Relaxed point defects in ScGeTe3 (R-3)

Each is one defect in a periodic cell, named by the atoms that it adds and removes. Nearby atoms may have rearranged, and its site needn't be the most stable one. Unless it was free, the lattice is the bulk crystal's, which may come from another functional.

One interstitial Te atom (Ge10Sc10Te31, charge +3, atomic moments summing to 0.6 μB), relaxed in r2SCAN+rVV10:
51
Lattice="0 -8.1879 -7.1247 10.6363 -6.1409 0 -3.5454 -10.2348 7.1247" pbc="T T T"
Ge -0.116 -8.167 -6.029
Te 2.428 -8.032 -5.522
Te 2.293 -12.214 -5.371
Te 5.869 -10.312 -5.446
Te 9.333 -12.161 -5.256
Te 9.458 -16.513 -5.216
Te 6.115 -14.308 -5.237
Te 3.55 -10.236 -3.567
Te 1.38 -14.401 -1.954
Te 8.13 -18.415 -1.883
Te 4.793 -16.241 -1.853
Te 8.393 -14.453 -1.88
Te 8.27 -10.103 -1.918
Te 0.981 -6.164 -1.898
Te 4.802 -8.254 -1.764
Te 1.217 -10.152 -1.692
Te 4.667 -12.443 -1.613
Ge 3.529 -18.433 -1.266
Ge -0.036 -12.416 -1.153
Ge 3.444 -6.057 -1.208
Ge 7.208 -12.307 -1.103
Sc 0.019 -16.263 -0.168
Sc -0.086 -4.058 -0.11
Sc 7.093 -20.469 -0.015
Sc 7.094 -16.377 0.007
Sc 7.183 -8.224 0.098
Sc -0.041 -8.105 0.1
Sc 3.528 -14.439 0.161
Sc 3.563 -10.286 0.202
Ge 3.582 -18.287 1.141
Ge 3.653 -6.223 1.199
Ge 0.027 -12.271 1.254
Ge 7.112 -12.274 1.299
Te -1.243 -14.458 1.844
Te 6.051 -18.431 1.87
Te 2.169 -16.303 1.947
Te 5.89 -14.469 1.937
Te -1.249 -10.115 1.897
Te 2.299 -8.284 1.936
Te -1 -6.059 1.916
Te 2.51 -12.327 1.966
Te 5.872 -10.107 1.982
Te -2.322 -12.408 5.13
Te 4.55 -16.45 5.203
Te 1.249 -14.233 5.172
Te 4.802 -12.404 5.217
Te 1.045 -10.184 5.154
Te -2.341 -8.046 5.177
Ge 7.075 -16.382 5.819
Sc -0.016 -12.233 6.91
Sc 3.583 -14.408 7.014

Sc in place of one Ge atom (Ge9Sc11Te30, charge +1), loosely relaxed in r2SCAN+rVV10:
50
Lattice="0 -8.1879 -7.1247 10.6363 -6.1409 0 -3.5454 -10.2348 7.1247" pbc="T T T"
Sc 3.554 -10.199 -6.945
Te 9.612 -12.592 -5.795
Te 6.02 -14.311 -5.279
Te 9.321 -16.484 -5.243
Te 2.279 -12.206 -5.174
Te 5.979 -10.401 -5.216
Te 2.575 -8.131 -5.238
Sc 0.123 -8.305 -3.848
Te 8.099 -18.385 -1.991
Te 4.768 -16.293 -1.911
Te 1.284 -14.478 -1.941
Te 8.355 -14.41 -1.926
Te 4.629 -12.295 -1.909
Te 1.25 -10.18 -1.859
Te 8.395 -10.058 -1.875
Te 4.824 -8.292 -1.933
Te 1 -6.12 -1.847
Ge -0.072 -12.387 -1.265
Ge 3.527 -18.461 -1.195
Ge 7.116 -12.197 -1.22
Ge 3.556 -6.155 -1.233
Sc 7.152 -20.422 -0.106
Sc 0.01 -16.383 0.02
Sc 7.064 -16.421 -0.039
Sc 3.564 -14.345 -0.03
Sc 3.625 -10.243 -0.04
Sc 7.095 -8.171 0.036
Sc 0.002 -8.209 0.06
Sc -0.054 -4.006 0.133
Ge 0.002 -12.281 1.139
Ge 3.583 -18.422 1.202
Ge 7.136 -12.294 1.182
Ge 3.522 -6.142 1.176
Te 6.099 -18.479 1.842
Te 5.878 -14.46 1.815
Te 2.499 -12.277 1.794
Te -1.282 -10.151 1.847
Te 2.33 -8.346 1.843
Te 2.342 -16.239 1.864
Te -1.251 -14.422 1.857
Te 5.816 -10.165 1.866
Te -1.016 -6.184 1.893
Te 4.519 -16.378 5.22
Te 1.086 -14.134 5.23
Te 4.791 -12.413 5.207
Te -2.27 -8.05 5.207
Te 1.019 -10.275 5.299
Te -2.417 -12.098 5.639
Ge 6.876 -16.037 6.27
Sc 3.425 -14.332 7.009

Sc in place of one Ge atom (Ge9Sc11Te30, charge -1), loosely relaxed in r2SCAN+rVV10:
50
Lattice="0 -8.1879 -7.1247 10.6363 -6.1409 0 -3.5454 -10.2348 7.1247" pbc="T T T"
Te 9.367 -16.529 -5.333
Te 9.365 -12.119 -5.306
Te 5.841 -10.352 -5.26
Te 2.548 -8.151 -5.348
Te 6.011 -14.344 -5.235
Te 2.281 -12.212 -5.238
Sc 0.022 -8.174 -4.11
Te 8.071 -18.432 -1.955
Te 8.36 -14.417 -1.966
Te 4.832 -8.305 -1.964
Te 4.744 -16.304 -1.904
Te 1.283 -14.448 -1.944
Te 4.615 -12.31 -1.932
Te 1.206 -10.138 -1.942
Te 8.371 -10.05 -1.922
Te 1.059 -6.164 -1.912
Ge -0.077 -12.344 -1.295
Ge 7.12 -12.2 -1.278
Ge 3.609 -6.147 -1.268
Ge 3.505 -18.492 -1.208
Sc 7.061 -16.426 -0.064
Sc 3.602 -10.236 -0.103
Sc 7.123 -20.495 0.007
Sc -0.019 -16.339 -0.007
Sc 3.55 -14.342 -0.034
Sc -0.005 -8.187 -0.014
Sc 7.096 -8.146 -0.002
Sc 7.084 -4.127 0
Sc 0.007 -4.039 -0.022
Sc 3.518 -2.061 0.01
Ge -0.004 -12.253 1.113
Ge 7.127 -12.287 1.128
Ge 3.544 -6.145 1.144
Ge 3.545 -18.425 1.192
Te 6.06 -18.379 1.839
Te 5.876 -14.445 1.796
Te 2.499 -12.245 1.765
Te 5.801 -10.169 1.826
Te -1.283 -10.115 1.818
Te 2.313 -8.342 1.781
Te -1.023 -6.18 1.831
Te 2.338 -16.23 1.866
Te -1.219 -14.383 1.895
Te 1.26 -14.187 5.231
Te 4.813 -12.437 5.237
Te 1.003 -10.236 5.251
Te 4.708 -16.381 5.489
Te -2.353 -12.28 5.473
Te -2.357 -8.179 5.479
Ge 7.083 -16.369 6.986

Sc in place of one Ge atom (Ge9Sc11Te30, charge +2, atomic moments summing to 0.6 μB), loosely relaxed in r2SCAN+rVV10:
50
Lattice="0 -8.1879 -7.1247 10.6363 -6.1409 0 -3.5454 -10.2348 7.1247" pbc="T T T"
Sc 3.562 -10.234 -7.073
Te 9.606 -16.004 -5.783
Te 6.041 -14.329 -5.27
Te 2.273 -12.192 -5.252
Te 9.322 -12.131 -5.274
Te 2.537 -8.191 -5.298
Te 5.857 -10.364 -5.202
Sc 0.106 -8.043 -3.811
Te 4.775 -8.334 -1.995
Te 8.081 -18.501 -1.927
Te 4.777 -16.286 -1.896
Te 1.242 -14.486 -1.909
Te 8.373 -14.441 -1.925
Te 4.589 -12.306 -1.928
Te 1.192 -10.149 -1.885
Te 8.366 -10.077 -1.92
Te 1.093 -6.139 -1.831
Ge 7.086 -12.226 -1.265
Ge 3.539 -18.452 -1.175
Ge -0.084 -12.375 -1.22
Ge 3.65 -6.153 -1.221
Sc 6.992 -8.158 -0.095
Sc 0.027 -4.071 -0.052
Sc 7.064 -16.438 -0.028
Sc 3.552 -14.345 -0.021
Sc 3.589 -10.252 -0.047
Sc 7.084 -20.473 0.097
Sc 0.02 -16.378 0.073
Sc -0.01 -8.191 0.089
Ge 7.132 -12.276 1.138
Ge 3.553 -18.419 1.226
Ge 0.021 -12.23 1.183
Ge 3.544 -6.153 1.183
Te 5.886 -14.436 1.826
Te 2.529 -12.26 1.825
Te 5.878 -10.107 1.829
Te 2.328 -8.339 1.844
Te 6.057 -18.394 1.914
Te 2.332 -16.232 1.9
Te -1.207 -14.394 1.903
Te -1.295 -10.104 1.891
Te -1.026 -6.057 1.865
Te 4.511 -16.353 5.198
Te 1.247 -14.182 5.206
Te -2.236 -12.434 5.206
Te 4.829 -12.405 5.267
Te 1.03 -10.238 5.299
Te -2.475 -8.362 5.612
Ge 6.873 -16.723 6.206
Sc 3.522 -14.306 7.115

Sc in place of one Te atom (Ge10Sc11Te29, charge +1), loosely relaxed in r2SCAN+rVV10:
50
Lattice="0 -8.1879 -7.1247 10.6363 -6.1409 0 -3.5454 -10.2348 7.1247" pbc="T T T"
Sc 3.489 -10.184 -7.074
Ge -0.198 -7.8 -5.533
Te 9.35 -16.417 -5.334
Te 6.101 -14.299 -5.284
Te 5.914 -10.423 -5.297
Te 2.464 -8.14 -5.295
Te 2.298 -12.179 -5.218
Sc 9.585 -12.309 -3.473
Te 8.14 -18.358 -1.991
Te 8.358 -14.43 -1.979
Te 8.352 -10.177 -1.96
Te 4.849 -8.369 -1.989
Te 4.775 -16.295 -1.909
Te 1.26 -14.48 -1.933
Te 4.553 -12.329 -1.94
Te 1.225 -10.135 -1.92
Te 1.12 -6.115 -1.715
Ge -0.004 -12.331 -1.253
Ge 3.756 -6.155 -1.286
Ge 3.539 -18.485 -1.236
Ge 6.999 -12.309 -1.16
Sc 7.239 -20.377 -0.19
Sc 3.55 -10.261 -0.074
Sc -0.007 -16.424 -0.033
Sc 7.037 -16.445 -0.013
Sc 3.512 -14.365 -0.025
Sc 0.043 -8.256 0.029
Sc 7.083 -8.134 -0.011
Sc -0.003 -3.986 0.052
Ge 3.581 -6.094 1.138
Ge 3.553 -18.451 1.161
Ge -0.027 -12.297 1.155
Ge 7.134 -12.292 1.254
Te 6.072 -18.565 1.823
Te 5.84 -14.475 1.821
Te 2.49 -12.283 1.81
Te -1.306 -10.133 1.827
Te 5.806 -10.136 1.817
Te 2.365 -8.298 1.811
Te -0.996 -6.151 1.833
Te 2.312 -16.299 1.868
Te -1.276 -14.502 1.851
Te 1.164 -14.108 5.13
Te 4.571 -16.386 5.246
Te 4.86 -12.456 5.244
Te 1.044 -10.271 5.204
Te -2.288 -8.087 5.231
Te -2.363 -12.26 5.408
Ge 6.99 -16.223 6.269
Sc 3.372 -14.344 6.913

Sc in place of one Te atom (Ge10Sc11Te29, charge +3), relaxed in r2SCAN+rVV10:
50
Lattice="0 -8.1879 -7.1247 10.6363 -6.1409 0 -3.5454 -10.2348 7.1247" pbc="T T T"
Sc 3.564 -10.266 -7.036
Ge -0.231 -7.769 -5.602
Te 9.364 -16.377 -5.379
Te 2.395 -8.215 -5.36
Te 6.043 -14.377 -5.325
Te 5.919 -10.547 -5.279
Te 2.273 -12.216 -5.219
Te 8.142 -18.343 -2.068
Te 8.396 -14.525 -1.985
Te 4.773 -8.364 -1.999
Te 4.766 -16.351 -1.92
Te 1.241 -14.512 -1.925
Te 4.565 -12.363 -1.948
Te 1.226 -10.181 -1.921
Te 8.306 -10.221 -1.893
Te 1.004 -6.184 -1.848
Ge -0.023 -12.361 -1.274
Ge 3.586 -6.2 -1.267
Ge 3.569 -18.544 -1.245
Ge 7.042 -12.466 -1.243
Sc 7.268 -20.383 -0.343
Sc 0.028 -16.528 -0.076
Sc 7.092 -16.345 -0.105
Sc 3.538 -10.304 -0.074
Sc 7.05 -8.192 -0.054
Sc 3.529 -14.399 -0.041
Sc -0.028 -8.309 0.023
Sc -0.051 -4.104 0.144
Ge 0.001 -12.224 1.136
Ge 3.515 -6.164 1.146
Ge 3.448 -18.539 1.154
Ge 7.105 -12.318 1.158
Te 6.041 -18.575 1.697
Te -1.247 -14.517 1.773
Te 5.837 -14.494 1.815
Te 2.488 -12.354 1.831
Te 5.817 -10.181 1.804
Te 2.314 -8.357 1.817
Te 2.295 -16.348 1.862
Te -1.337 -10.159 1.897
Te -1.046 -6.218 1.867
Sc -3.442 -14.2 3.662
Te 4.536 -16.439 5.148
Te 1.093 -14.193 5.111
Te 4.839 -12.536 5.235
Te 1.064 -10.353 5.212
Te -2.259 -8.15 5.175
Te -2.364 -12.279 5.411
Ge 6.913 -16.23 6.204
Sc 3.313 -14.443 6.872

Sc in place of one Te atom (Ge10Sc11Te29, charge +2, atomic moments summing to 0.6 μB), relaxed in r2SCAN+rVV10:
50
Lattice="0 -8.1879 -7.1247 10.6363 -6.1409 0 -3.5454 -10.2348 7.1247" pbc="T T T"
Sc 3.544 -10.265 -7.055
Ge -0.243 -7.74 -5.553
Te 9.358 -16.384 -5.385
Te 2.404 -8.21 -5.37
Te 6.045 -14.377 -5.325
Te 5.904 -10.542 -5.289
Te 2.272 -12.216 -5.219
Te 8.147 -18.363 -2.049
Te 8.393 -14.528 -1.983
Te 4.767 -8.362 -1.993
Te 4.766 -16.351 -1.916
Te 1.252 -14.517 -1.921
Te 4.565 -12.367 -1.94
Te 1.227 -10.185 -1.921
Te 8.308 -10.211 -1.907
Te 1.003 -6.204 -1.856
Ge -0.015 -12.368 -1.268
Ge 3.581 -6.194 -1.272
Ge 3.551 -18.537 -1.246
Ge 7.049 -12.457 -1.242
Sc 7.256 -20.411 -0.325
Sc 0.018 -16.53 -0.08
Sc 7.095 -16.356 -0.103
Sc 3.542 -10.304 -0.075
Sc 7.064 -8.197 -0.055
Sc 3.535 -14.4 -0.036
Sc -0.029 -8.309 0.014
Sc -0.05 -4.084 0.116
Ge 0.005 -12.247 1.144
Ge 3.517 -6.158 1.14
Ge 3.443 -18.54 1.156
Ge 7.108 -12.318 1.165
Te 6.039 -18.567 1.691
Te -1.251 -14.529 1.777
Te 5.848 -14.503 1.817
Te 2.502 -12.346 1.829
Te 5.812 -10.175 1.796
Te 2.311 -8.351 1.811
Te -1.033 -6.212 1.842
Te 2.29 -16.347 1.859
Te -1.33 -10.168 1.885
Sc -3.442 -14.2 3.668
Te 1.102 -14.193 5.113
Te 4.535 -16.435 5.166
Te 4.83 -12.529 5.238
Te 1.055 -10.347 5.189
Te -2.26 -8.141 5.175
Te -2.356 -12.285 5.401
Ge 6.912 -16.206 6.241
Sc 3.323 -14.449 6.874

Ge in place of one Sc atom (Ge11Sc9Te30, charge +1), relaxed in r2SCAN+rVV10:
50
Lattice="0 -8.1879 -7.1247 10.6363 -6.1409 0 -3.5454 -10.2348 7.1247" pbc="T T T"
Sc 3.561 -10.239 -7.106
Ge 0.017 -8.177 -5.93
Te 9.384 -16.487 -5.251
Te 2.511 -8.176 -5.251
Te 6.049 -14.335 -5.239
Te 2.269 -12.156 -5.231
Te 9.372 -12.175 -5.241
Te 5.861 -10.356 -5.247
Te 8.118 -18.442 -1.883
Te 4.759 -16.255 -1.886
Te 1.278 -14.411 -1.871
Te 4.597 -12.32 -1.865
Te 8.323 -10.111 -1.885
Te 4.804 -8.305 -1.891
Te 8.421 -14.436 -1.846
Te 1.202 -10.077 -1.841
Te 1.005 -6.205 -1.813
Ge 3.531 -18.443 -1.201
Ge -0.021 -12.275 -1.196
Ge 7.111 -12.294 -1.209
Ge 3.521 -6.173 -1.181
Sc 7.088 -20.475 0.007
Sc 0.001 -16.378 -0.018
Sc 7.057 -16.399 -0.025
Sc 3.544 -14.335 0.041
Sc 3.58 -10.267 -0.02
Ge 0.015 -8.179 0.002
Sc 7.084 -8.178 -0.003
Sc -0.003 -4.02 -0.029
Ge 3.547 -18.411 1.201
Ge 7.121 -12.298 1.201
Ge 0.009 -12.247 1.219
Ge 3.536 -6.14 1.225
Te -1.232 -10.062 1.85
Te 2.256 -8.31 1.837
Te -0.992 -6.181 1.801
Te 6.056 -18.416 1.865
Te 2.275 -16.27 1.898
Te 5.865 -14.455 1.879
Te -1.238 -14.433 1.86
Te 2.51 -12.274 1.884
Te 5.853 -10.136 1.883
Te -2.258 -12.38 5.207
Te 4.805 -12.398 5.233
Te 4.579 -16.38 5.251
Te 1.211 -14.233 5.262
Te 1.031 -10.238 5.252
Te -2.31 -8.075 5.251
Ge 7.078 -16.387 5.919
Sc 3.543 -14.33 7.115

Ge in place of one Te atom (Ge11Sc10Te29, charge +2), loosely relaxed in r2SCAN+rVV10:
50
Lattice="0 -8.1879 -7.1247 10.6363 -6.1409 0 -3.5454 -10.2348 7.1247" pbc="T T T"
Sc 3.469 -10.146 -7.054
Ge -0.212 -8.009 -5.529
Te 9.42 -16.569 -5.312
Te 6.219 -14.421 -5.346
Te 5.897 -10.425 -5.317
Te 2.318 -12.151 -5.181
Te 2.427 -8.105 -5.214
Ge 8.402 -12.829 -4.236
Te 8.189 -18.301 -2.027
Te 8.455 -10.209 -1.981
Te 4.868 -8.302 -1.956
Te 4.776 -16.302 -1.889
Te 1.277 -14.461 -1.929
Te 8.451 -14.373 -1.911
Te 4.628 -12.336 -1.92
Te 1.294 -10.102 -1.92
Te 1.119 -6.124 -1.862
Ge 0.048 -12.287 -1.269
Ge 3.542 -18.492 -1.217
Ge 3.632 -6.147 -1.231
Ge 7.082 -12.253 -1.137
Sc 7.307 -20.279 -0.217
Sc 3.609 -10.252 -0.083
Sc 7.188 -8.292 -0.124
Sc 0.014 -16.378 -0.004
Sc 7.057 -16.413 -0.036
Sc 3.543 -14.348 -0.01
Sc 0.16 -8.185 0.022
Sc 0.076 -4.112 -0.007
Ge 0.018 -12.238 1.13
Ge 3.588 -18.447 1.176
Ge 3.59 -6.06 1.186
Ge 7.171 -12.306 1.257
Te 6.11 -18.533 1.812
Te 5.87 -14.475 1.834
Te -1.235 -14.418 1.839
Te 2.52 -12.257 1.817
Te 5.862 -10.157 1.838
Te -1.25 -10.074 1.794
Te 2.315 -16.302 1.885
Te 2.457 -8.297 1.862
Te -0.962 -6.158 1.876
Te 1.073 -14.103 5.127
Te 4.578 -16.39 5.211
Te 1.035 -10.255 5.247
Te 4.874 -12.473 5.288
Te -2.296 -8.1 5.275
Te -2.388 -12.211 5.398
Ge 6.963 -16.235 6.263
Sc 3.289 -14.349 6.838

Ge in place of one Te atom (Ge11Sc10Te29, charge +4), loosely relaxed in r2SCAN+rVV10:
50
Lattice="0 -8.1879 -7.1247 10.6363 -6.1409 0 -3.5454 -10.2348 7.1247" pbc="T T T"
Sc 3.519 -10.232 -7.103
Ge 0.464 -8.941 -6.256
Te 9.35 -16.592 -5.209
Te 6.081 -14.395 -5.228
Te 2.338 -12.197 -5.227
Te 2.676 -8.193 -5.2
Te 6.016 -10.384 -5.114
Te 8.234 -18.275 -2.031
Te 4.806 -16.318 -1.887
Te 1.296 -14.481 -1.934
Te 8.403 -14.447 -1.946
Te 4.601 -12.33 -1.889
Te 8.371 -10.199 -1.896
Te 1.306 -10.131 -1.91
Te 4.834 -8.311 -1.921
Te 0.975 -6.164 -1.898
Te 4.836 -20.701 -1.469
Ge 7.087 -12.353 -1.193
Ge 0.087 -12.304 -1.229
Ge 3.473 -6.21 -1.219
Ge 3.52 -18.408 -1.143
Sc 7.449 -20.219 -0.223
Sc 6.674 -4.29 -0.161
Sc 7.154 -16.285 -0.085
Sc 0.081 -16.379 -0.028
Sc 3.572 -14.325 0.001
Sc 3.569 -10.272 -0.022
Sc 7.07 -8.305 -0.003
Sc 0.045 -8.242 0.004
Sc -0.02 -4.188 0.065
Ge 0.033 -12.278 1.177
Ge 7.157 -12.326 1.208
Ge 3.559 -6.172 1.185
Ge 3.478 -18.28 1.255
Ge 5.157 -21.159 1.554
Te 6.041 -18.532 1.934
Te -1.257 -14.463 1.88
Te 5.857 -14.501 1.877
Te 2.537 -12.3 1.883
Te -1.288 -10.177 1.883
Te 5.853 -10.198 1.921
Te 2.349 -8.351 1.883
Te -0.998 -6.246 1.904
Te 2.238 -16.183 2.006
Te 4.479 -16.424 5.243
Te 1.042 -14.189 5.151
Te 1.064 -10.293 5.234
Te -2.193 -7.988 5.173
Te -2.41 -12.196 5.477
Ge 6.884 -15.983 6.003

Ge in place of one Te atom (Ge11Sc10Te29, charge -2), relaxed in r2SCAN+rVV10:
50
Lattice="0 -8.1879 -7.1247 10.6363 -6.1409 0 -3.5454 -10.2348 7.1247" pbc="T T T"
Ge -0.123 -7.919 -5.777
Ge 9.285 -12.066 -5.373
Te 9.449 -16.476 -5.33
Te 6.123 -14.299 -5.254
Te 2.289 -12.193 -5.252
Te 5.833 -10.343 -5.279
Te 2.473 -8.22 -5.326
Te 8.126 -18.451 -1.873
Te 4.788 -16.254 -1.867
Te 1.275 -14.454 -1.883
Te 8.367 -14.432 -1.909
Te 4.595 -12.298 -1.864
Te 1.232 -10.145 -1.867
Te 8.345 -10.134 -1.922
Te 4.816 -8.308 -1.88
Te 1.048 -6.172 -1.882
Ge 3.532 -18.445 -1.23
Ge -0.022 -12.318 -1.198
Ge 7.103 -12.284 -1.213
Ge 3.548 -6.145 -1.198
Sc 3.615 -22.52 0.009
Sc -0.043 -16.408 -0.012
Sc 7.111 -16.403 -0.033
Sc 3.557 -14.344 0.018
Sc 3.553 -10.238 -0.025
Sc 0.013 -8.188 -0.005
Sc 7.151 -8.172 -0.004
Sc 0.014 -4.069 -0.049
Sc 3.532 -2.077 -0.017
Sc 7.063 -20.552 0.066
Ge 3.55 -18.426 1.176
Ge 0.007 -12.322 1.205
Ge 7.115 -12.261 1.188
Ge 3.607 -6.145 1.21
Te 6.051 -18.385 1.845
Te 5.891 -14.447 1.847
Te 2.314 -8.32 1.843
Te -1.019 -6.136 1.842
Te 2.281 -16.268 1.86
Te -1.266 -14.474 1.896
Te 2.518 -12.282 1.855
Te -1.247 -10.144 1.862
Te 5.831 -10.115 1.87
Te 4.581 -16.388 5.242
Te 1.258 -14.226 5.249
Te 4.823 -12.389 5.237
Te 1.024 -10.248 5.244
Te -2.304 -8.061 5.247
Te -2.283 -12.399 5.25
Ge 7.07 -16.363 6.059

Ge in place of one Te atom (Ge11Sc10Te29, charge -1, atomic moments summing to 0.5 μB), relaxed in r2SCAN+rVV10:
50
Lattice="0 -8.1879 -7.1247 10.6363 -6.1409 0 -3.5454 -10.2348 7.1247" pbc="T T T"
Ge -0.08 -7.996 -5.728
Ge 9.308 -12.081 -5.543
Te 9.439 -16.487 -5.295
Te 6.091 -14.308 -5.261
Te 5.846 -10.351 -5.266
Te 2.495 -8.217 -5.276
Te 2.29 -12.198 -5.249
Te 8.147 -18.411 -1.894
Te 4.785 -16.271 -1.871
Te 1.273 -14.461 -1.883
Te 8.365 -14.435 -1.909
Te 4.596 -12.304 -1.873
Te 1.244 -10.137 -1.871
Te 8.346 -10.133 -1.914
Te 4.824 -8.302 -1.889
Te 1.025 -6.164 -1.887
Ge 3.535 -18.45 -1.211
Ge -0.002 -12.312 -1.2
Ge 7.1 -12.29 -1.211
Ge 3.528 -6.161 -1.207
Sc 7.111 -20.468 0.006
Sc -0.024 -16.4 -0.002
Sc 7.106 -16.384 -0.026
Sc 3.559 -14.342 0.013
Sc 3.557 -10.243 -0.03
Sc 0.011 -8.197 0
Sc 7.136 -8.179 -0.004
Sc 0.009 -4.078 -0.031
Sc 3.535 -2.063 0.008
Ge 3.557 -18.425 1.189
Ge 0.014 -12.307 1.202
Ge 7.117 -12.266 1.189
Ge 3.585 -6.152 1.199
Te 2.314 -8.327 1.85
Te 6.057 -18.394 1.859
Te 2.291 -16.269 1.87
Te -1.261 -14.461 1.884
Te 5.885 -14.445 1.856
Te 2.526 -12.282 1.857
Te -1.25 -10.143 1.872
Te 5.835 -10.12 1.867
Te -1.02 -6.14 1.853
Te 4.595 -16.389 5.245
Te 1.201 -14.221 5.235
Te 4.815 -12.396 5.226
Te -2.301 -12.355 5.276
Te 1.032 -10.251 5.256
Te -2.297 -8.082 5.257
Ge 7.065 -16.35 6.095
Sc 3.534 -14.339 7.093

Te in place of one Sc atom (Ge10Sc9Te31, charge +1), relaxed in r2SCAN+rVV10:
50
Lattice="0 -8.1879 -7.1247 10.6363 -6.1409 0 -3.5454 -10.2348 7.1247" pbc="T T T"
Sc 7.091 -12.282 -7.109
Sc 3.558 -10.228 -7.105
Ge 0.026 -8.142 -5.93
Te 9.414 -16.458 -5.257
Te 2.517 -8.166 -5.25
Te 6.057 -14.344 -5.189
Te 2.269 -12.162 -5.234
Te 9.385 -12.146 -5.228
Te 5.849 -10.348 -5.24
Te 8.274 -14.473 -1.988
Te 8.132 -18.439 -1.906
Te 4.726 -16.277 -1.947
Te 1.268 -14.443 -1.905
Te 4.597 -12.309 -1.887
Te 1.299 -10.167 -1.938
Te 8.329 -10.105 -1.886
Te 4.824 -8.295 -1.886
Te 1.068 -6.055 -1.906
Ge 3.515 -18.458 -1.216
Ge -0.01 -12.303 -1.215
Ge 7.095 -12.279 -1.228
Ge 3.564 -6.16 -1.165
Sc 7.024 -16.424 -0.069
Sc 7.093 -20.474 -0.004
Sc 0.004 -16.385 -0.033
Sc 3.541 -14.345 -0.004
Sc 3.594 -10.263 -0.024
Te -0.011 -8.173 -0.046
Sc 7.099 -8.182 0.027
Sc 0.003 -4 -0.032
Ge 3.534 -18.41 1.184
Ge 0.026 -12.268 1.182
Ge 7.106 -12.307 1.168
Ge 3.547 -6.135 1.239
Te 6.038 -18.418 1.848
Te 5.864 -14.473 1.842
Te -1.221 -14.437 1.84
Te 2.279 -16.261 1.88
Te 2.522 -12.273 1.86
Te -1.35 -10.169 1.879
Te 5.854 -10.159 1.882
Te 2.351 -8.34 1.896
Te -1.03 -6.048 1.87
Te -2.272 -12.353 5.219
Te 4.805 -12.411 5.236
Te 1.013 -10.257 5.238
Te -2.312 -8.059 5.236
Te 4.571 -16.378 5.267
Te 1.235 -14.215 5.272
Ge 7.074 -16.359 5.922

Te in place of one Ge atom (Ge9Sc10Te31, charge +2), loosely relaxed in r2SCAN+rVV10:
50
Lattice="0 -8.1879 -7.1247 10.6363 -6.1409 0 -3.5454 -10.2348 7.1247" pbc="T T T"
Sc 3.63 -10.275 -7.102
Te 0.092 -8.204 -5.587
Te 6.018 -14.31 -5.263
Te 2.285 -12.154 -5.235
Te 9.121 -12.008 -5.173
Te 6.021 -10.411 -5.175
Te 2.945 -8.069 -5.198
Te 9.284 -16.73 -5.146
Te 4.775 -16.246 -1.854
Te 1.286 -14.389 -1.927
Te 8.339 -14.429 -1.871
Te 4.551 -12.277 -1.86
Te 1.217 -10.085 -1.857
Te 4.821 -8.304 -1.852
Te 1.016 -6.165 -1.886
Te 8.114 -18.432 -1.846
Te 8.302 -10.121 -1.812
Ge 3.558 -18.433 -1.192
Ge -0.017 -12.27 -1.188
Ge 7.049 -12.297 -1.175
Ge 3.512 -6.163 -1.191
Sc 0.058 -16.285 -0.093
Sc 7.091 -20.415 0.049
Sc 7.082 -16.351 0.005
Sc 3.547 -14.304 0.009
Sc 3.514 -10.227 0.012
Sc -0.026 -8.189 0.044
Sc -0.006 -4.174 -0.004
Sc 7.032 -8.224 0.06
Ge 3.625 -18.422 1.214
Ge 7.045 -12.276 1.228
Ge 0.008 -12.231 1.215
Ge 3.525 -6.137 1.208
Te 6.103 -18.38 1.93
Te 5.812 -14.464 1.91
Te -1.206 -14.436 1.865
Te 2.508 -12.279 1.891
Te -1.281 -10.103 1.931
Te 2.28 -8.295 1.899
Te -1.091 -6.134 1.929
Te 2.25 -16.338 1.955
Te 5.807 -10.127 1.962
Te 1.21 -14.228 5.207
Te 4.82 -12.394 5.248
Te 4.629 -16.443 5.345
Te -2.252 -12.403 5.34
Te 1.065 -10.248 5.266
Te -2.337 -8.08 5.327
Ge 7.12 -16.405 5.999
Sc 3.483 -14.359 7.028

Te in place of one Ge atom (Ge9Sc10Te31, charge +1, atomic moments summing to 0.6 μB), relaxed in r2SCAN+rVV10:
50
Lattice="0 -8.1879 -7.1247 10.6363 -6.1409 0 -3.5454 -10.2348 7.1247" pbc="T T T"
Te 6.037 -14.303 -5.253
Te 0.049 -8.176 -5.333
Te 9.221 -16.792 -5.191
Te 2.283 -12.167 -5.239
Te 9.165 -11.89 -5.204
Te 5.898 -10.339 -5.211
Te 2.914 -8.169 -5.234
Te 8.115 -18.429 -1.866
Te 4.782 -16.251 -1.872
Te 1.284 -14.419 -1.917
Te 8.351 -14.428 -1.88
Te 4.579 -12.278 -1.875
Te 1.219 -10.113 -1.871
Te 4.82 -8.295 -1.874
Te 1.026 -6.167 -1.879
Te 8.309 -10.115 -1.849
Ge 3.546 -18.432 -1.213
Ge -0.019 -12.297 -1.202
Ge 7.072 -12.285 -1.184
Ge 3.528 -6.154 -1.194
Sc 7.1 -20.416 0.022
Sc 7.085 -16.364 -0.009
Sc 0.073 -16.325 -0.033
Sc 3.563 -14.307 0.001
Sc 3.528 -10.233 -0.019
Sc -0.009 -8.207 0.03
Sc 7.034 -8.219 0.043
Sc -0.024 -4.173 0.002
Ge 3.588 -18.395 1.191
Ge 0.009 -12.266 1.199
Ge 7.075 -12.283 1.22
Ge 3.545 -6.128 1.206
Te 6.074 -18.377 1.904
Te 2.331 -16.246 1.911
Te 5.84 -14.459 1.889
Te -1.224 -14.443 1.882
Te 2.51 -12.266 1.865
Te -1.272 -10.13 1.904
Te 5.787 -10.149 1.93
Te 2.309 -8.302 1.875
Te -1.064 -6.186 1.923
Te 1.227 -14.229 5.197
Te 4.813 -12.39 5.224
Te 1.055 -10.239 5.237
Te 4.65 -16.407 5.4
Te -2.309 -12.367 5.39
Te -2.334 -8.128 5.391
Ge 7.098 -16.396 6.224
Sc 3.488 -14.312 7.067
Sc 0.061 -12.325 7.114
